Relaxed structures from a DFT study of interstitial C in SiC (P63mc); 4H polytype

They can include metastable forms, forms that only their symmetry keeps from distorting, and reference structures, such as a clean host or a free molecule. Many lattices were held, and may come from another functional. Learned potentials proposed many of the starting structures, and made any amorphous part.

A supercell with the defect (49 C and 48 Si atoms, charge -1, net moment 1 μB), relaxed in r2SCAN:
97
Lattice="9.2337 5.3311 0 -9.2337 5.3311 0 0 5.3311 10.0772" pbc="T T T"
Si -6.167 5.332 0.002
Si 6.131 5.286 0.043
Si -3.108 5.356 0.048
Si -4.627 7.991 0.009
Si 4.573 8.005 0.048
Si 0.012 10.623 0.038
C -1.54 2.662 1.813
C 1.543 2.669 1.883
C -6.154 5.329 1.895
C -3.079 5.35 1.924
C 0 5.32 1.869
C 3.074 5.327 1.893
C 6.127 5.321 1.908
C -4.62 7.995 1.905
C -1.536 8 1.891
C 1.549 7.996 1.883
C 4.602 7.989 1.922
C 0.029 10.659 1.903
Si -0.021 1.797 2.482
Si -4.615 4.442 2.531
Si -1.538 4.411 2.488
Si 1.534 4.442 2.516
Si 4.608 4.439 2.54
Si -6.161 7.106 2.524
Si -3.077 7.114 2.541
Si 0.02 7.093 2.484
Si 3.079 7.099 2.532
Si 6.18 7.116 2.494
Si -1.534 9.801 2.486
Si 1.548 9.769 2.532
C 0.048 7.093 4.348
C -1.523 9.825 4.348
C -1.536 4.44 4.404
C 1.537 4.451 4.416
C -6.153 7.108 4.418
C -3.061 7.122 4.444
C 3.093 7.1 4.414
C 6.166 7.101 4.411
C -4.621 9.771 4.43
C 1.551 9.772 4.423
C 4.621 9.775 4.421
C 0.009 12.458 4.39
Si -1.471 8.041 4.891
Si -3.067 5.325 5.045
Si -0.013 5.343 5.035
Si 3.075 5.332 5.049
Si -7.696 8.008 5.031
Si 1.565 7.992 5.031
Si 4.632 7.989 5.034
Si 7.7 7.996 5.032
Si -3.068 10.651 5.039
Si 0.014 10.694 5.018
Si 3.086 10.664 5.049
Si -4.619 8.003 5.056
C -1.127 8.258 6.613
C -0.036 5.352 6.936
C -4.709 7.995 6.927
C 1.648 7.997 6.913
C 4.635 7.962 6.92
C -3.075 10.619 6.941
C 6.106 10.576 6.922
C -6.171 10.668 6.936
C 3.086 10.666 6.936
C 0.06 10.768 6.906
C -1.542 13.312 6.928
C 1.525 13.362 6.919
Si 0.214 9.017 7.504
Si 1.523 6.239 7.568
Si 6.141 8.833 7.558
Si -6.204 8.901 7.561
Si 3.135 8.882 7.559
Si -4.623 11.539 7.565
Si -1.531 11.534 7.565
Si 1.567 11.606 7.558
Si 4.617 11.551 7.568
Si -0.013 14.215 7.559
Si -1.639 6.021 7.701
C -1.897 7.775 7.718
Si -3.284 8.892 7.701
C 0.06 8.922 9.39
C 1.524 6.223 9.46
C -6.188 8.889 9.457
C 3.092 8.889 9.454
C 6.136 8.853 9.457
C -1.548 11.538 9.461
C -4.637 11.562 9.462
C 1.548 11.562 9.452
C 4.621 11.557 9.466
C -0.001 14.193 9.455
C -1.548 6.055 9.568
C -3.218 8.962 9.567
Si -1.572 7.973 9.721
Si 1.539 8.008 10.069
Si 0.007 10.654 10.063
Si 3.08 10.663 10.076
Si -1.546 13.317 10.075
Si 1.534 13.324 10.076

A supercell with the defect (49 C and 48 Si atoms, charge -1, net moment 1 μB), relaxed in HSE06:
97
Lattice="9.2337 5.3311 0 -9.2337 5.3311 0 0 5.3311 10.0772" pbc="T T T"
Si -6.167 5.332 0.002
Si 6.13 5.286 0.043
Si -3.108 5.357 0.048
Si -4.627 7.991 0.01
Si 4.572 8.004 0.048
Si 0.012 10.624 0.038
C -1.539 2.663 1.809
C 1.543 2.669 1.883
C -6.154 5.329 1.895
C -3.079 5.35 1.925
C 0 5.32 1.869
C 3.074 5.327 1.893
C 6.126 5.321 1.908
C -4.62 7.994 1.905
C -1.536 8 1.891
C 1.549 7.996 1.884
C 4.602 7.989 1.923
C 0.029 10.659 1.903
Si -0.021 1.797 2.481
Si -4.615 4.442 2.53
Si -1.538 4.41 2.487
Si 1.534 4.442 2.516
Si 4.607 4.439 2.54
Si -6.161 7.106 2.524
Si -3.077 7.114 2.542
Si 0.02 7.093 2.484
Si 3.079 7.098 2.532
Si 6.181 7.117 2.493
Si -1.534 9.801 2.486
Si 1.548 9.769 2.532
C 0.048 7.092 4.349
C -1.524 9.824 4.348
C -1.536 4.44 4.403
C 1.537 4.451 4.416
C -6.153 7.107 4.418
C -3.062 7.121 4.444
C 3.093 7.1 4.415
C 6.167 7.101 4.41
C -4.621 9.771 4.43
C 1.551 9.772 4.424
C 4.62 9.774 4.42
C 0.009 12.458 4.389
Si -1.472 8.04 4.891
Si -3.068 5.324 5.043
Si -0.013 5.343 5.035
Si 3.075 5.332 5.049
Si -7.696 8.007 5.03
Si 1.564 7.992 5.031
Si 4.632 7.989 5.033
Si 7.7 7.995 5.031
Si -3.068 10.651 5.039
Si 0.014 10.693 5.019
Si 3.085 10.664 5.049
Si -4.62 8.003 5.055
C -1.129 8.257 6.616
C -0.036 5.352 6.937
C -4.71 7.995 6.927
C 1.65 7.997 6.914
C 4.635 7.961 6.92
C -3.075 10.619 6.941
C 6.105 10.574 6.921
C -6.171 10.668 6.937
C 3.087 10.667 6.937
C 0.061 10.77 6.907
C -1.542 13.313 6.928
C 1.525 13.363 6.919
Si 0.215 9.018 7.505
Si 1.523 6.239 7.568
Si 6.141 8.832 7.558
Si -6.204 8.901 7.561
Si 3.136 8.883 7.559
Si -4.623 11.539 7.564
Si -1.531 11.534 7.565
Si 1.568 11.608 7.558
Si 4.618 11.552 7.568
Si -0.013 14.215 7.559
Si -1.64 6.02 7.702
C -1.895 7.777 7.721
Si -3.285 8.892 7.702
C 0.061 8.923 9.391
C 1.525 6.223 9.46
C -6.187 8.889 9.457
C 3.092 8.889 9.455
C 6.136 8.854 9.457
C -1.548 11.539 9.461
C -4.637 11.562 9.462
C 1.548 11.562 9.452
C 4.621 11.557 9.466
C -0.001 14.193 9.455
C -1.549 6.056 9.569
C -3.218 8.961 9.567
Si -1.571 7.974 9.719
Si 1.54 8.008 10.068
Si 0.007 10.655 10.062
Si 3.08 10.663 10.076
Si -1.546 13.317 10.075
Si 1.534 13.324 10.076

A supercell with the defect (49 C and 48 Si atoms, charge -1, net moment 1 μB), relaxed in PBEsol:
97
Lattice="9.2337 5.3311 0 -9.2337 5.3311 0 0 5.3311 10.0772" pbc="T T T"
Si -3.085 5.342 0.003
Si 0.011 5.346 0.004
Si -4.635 7.978 0.006
Si 1.558 7.98 0.006
Si 6.118 5.252 0.064
Si 0.036 10.585 0.063
C -1.537 2.65 1.79
C 1.539 2.672 1.882
C -6.156 5.331 1.891
C -3.076 5.339 1.889
C -0.003 5.341 1.891
C 3.077 5.331 1.892
C 6.116 5.32 1.926
C -4.624 7.994 1.901
C -1.54 8.009 1.893
C 1.545 7.995 1.901
C 4.616 8.002 1.882
C 0.038 10.651 1.925
Si -0.018 1.793 2.484
Si -4.613 4.447 2.513
Si -1.538 4.408 2.474
Si 1.535 4.448 2.514
Si 4.6 4.437 2.547
Si -6.163 7.107 2.521
Si -3.077 7.108 2.523
Si 0 7.11 2.524
Si 3.085 7.107 2.521
Si 6.176 7.124 2.482
Si -1.539 9.804 2.499
Si 1.556 9.768 2.547
C -1.539 4.443 4.388
C 1.539 4.456 4.407
C -6.152 7.113 4.414
C -3.072 7.114 4.423
C -0.005 7.116 4.422
C 3.075 7.114 4.413
C 6.152 7.135 4.391
C -4.626 9.779 4.434
C -1.538 9.842 4.366
C 1.549 9.779 4.434
C 4.616 9.785 4.406
C 0.005 12.467 4.391
Si -3.068 5.325 5.033
Si -0.013 5.328 5.034
Si 3.069 5.342 5.049
Si -7.69 8.01 5.028
Si -4.612 8.003 5.046
Si 1.534 8.005 5.048
Si 4.612 8.009 5.028
Si 7.695 8.007 5.028
Si -1.54 8.074 4.96
Si -3.087 10.7 5.025
Si 0.009 10.702 5.025
Si 3.085 10.672 5.049
C -1.532 8.467 6.745
C 0.03 5.244 6.917
C -4.593 8.006 6.927
C 1.514 8.008 6.929
C 4.57 7.998 6.914
C 6.113 10.565 6.913
C -6.179 10.678 6.935
C 3.097 10.677 6.935
C -3.129 10.772 6.908
C 0.054 10.781 6.909
C -1.54 13.334 6.924
C 1.583 13.336 6.914
Si -3.132 9.02 7.549
Si 0.053 9.031 7.549
Si 1.499 6.226 7.572
Si 6.111 8.824 7.556
Si -6.144 8.903 7.557
Si 3.063 8.901 7.557
Si -4.663 11.588 7.558
Si -1.539 11.573 7.551
Si 1.583 11.594 7.559
Si 4.651 11.554 7.571
Si 0.039 14.161 7.557
Si -1.552 5.797 7.729
C -1.547 7.528 7.798
C -3.121 8.939 9.438
C 0.045 8.945 9.437
C 1.517 6.217 9.463
C 6.127 8.834 9.454
C -6.158 8.885 9.452
C 3.082 8.884 9.453
C 4.635 11.546 9.462
C -4.637 11.551 9.454
C -1.539 11.551 9.451
C 1.56 11.555 9.455
C 0.027 14.166 9.455
C 7.692 11.292 9.617
Si -1.534 7.903 9.749
Si -4.606 8.007 10.067
Si 1.53 8.009 10.068
Si -6.165 10.659 10.075
Si 3.088 10.659 10.075
Si -1.539 13.32 10.073

A supercell with the defect (49 C and 48 Si atoms, charge -1, net moment 1 μB), relaxed in RPBE:
97
Lattice="9.2337 5.3311 0 -9.2337 5.3311 0 0 5.3311 10.0772" pbc="T T T"
Si -6.166 5.331 0.001
Si 6.127 5.281 0.045
Si -3.105 5.361 0.048
Si -4.628 7.99 0.009
Si 4.576 8.004 0.045
Si 0.019 10.619 0.04
C -1.539 2.661 1.797
C 1.543 2.67 1.882
C -6.153 5.329 1.893
C -0.001 5.322 1.871
C 3.074 5.327 1.893
C 6.124 5.322 1.91
C -3.077 5.35 1.925
C -4.621 7.995 1.904
C -1.537 8.002 1.891
C 1.549 7.997 1.885
C 4.604 7.989 1.922
C 0.034 10.659 1.905
Si -0.02 1.797 2.481
Si -4.615 4.442 2.528
Si -1.537 4.41 2.486
Si 1.534 4.442 2.515
Si 4.606 4.439 2.541
Si -6.161 7.105 2.523
Si -3.077 7.115 2.541
Si 0.017 7.095 2.486
Si 3.078 7.098 2.532
Si 6.181 7.116 2.494
Si -1.534 9.803 2.482
Si 1.55 9.769 2.535
C -1.524 9.829 4.345
C -1.536 4.439 4.4
C 1.537 4.452 4.415
C -6.154 7.107 4.416
C -3.065 7.12 4.442
C 0.042 7.094 4.355
C 3.089 7.101 4.415
C 6.166 7.102 4.408
C -4.621 9.772 4.43
C 1.551 9.772 4.425
C 4.619 9.775 4.418
C 0.008 12.46 4.387
Si -1.482 8.045 4.889
Si -3.068 5.323 5.04
Si -0.014 5.341 5.034
Si 3.074 5.333 5.049
Si -7.695 8.008 5.029
Si 1.558 7.993 5.034
Si 4.63 7.99 5.032
Si 7.699 7.996 5.032
Si -3.068 10.653 5.039
Si 0.014 10.695 5.018
Si 3.085 10.664 5.05
Si -4.619 8.003 5.053
C -1.171 8.297 6.621
C -0.031 5.346 6.934
C -4.698 7.994 6.923
C 1.633 7.996 6.916
C 4.629 7.959 6.918
C -3.072 10.62 6.94
C 6.103 10.569 6.916
C -6.171 10.669 6.937
C 3.088 10.666 6.937
C 0.063 10.779 6.905
C -1.542 13.313 6.927
C 1.53 13.363 6.917
Si 0.202 9.029 7.511
Si 1.522 6.237 7.569
Si 6.138 8.828 7.557
Si -6.197 8.903 7.56
Si 3.129 8.883 7.56
Si -4.623 11.537 7.564
Si -1.531 11.537 7.564
Si 1.573 11.61 7.558
Si 4.623 11.551 7.568
Si -0.01 14.212 7.558
Si -1.634 5.988 7.706
C -1.881 7.748 7.735
Si -3.27 8.891 7.697
C 0.056 8.925 9.396
C 1.525 6.223 9.46
C -6.184 8.889 9.455
C 3.091 8.888 9.453
C 6.135 8.852 9.455
C -1.547 11.541 9.461
C -4.636 11.561 9.461
C 1.55 11.562 9.452
C 4.623 11.557 9.465
C 0.002 14.192 9.453
C -1.546 6.05 9.579
C -3.208 8.962 9.568
Si -1.568 7.969 9.746
Si 1.539 8.009 10.068
Si 0.009 10.658 10.064
Si 3.081 10.663 10.075
Si -1.545 13.319 10.074
Si 1.536 13.323 10.076
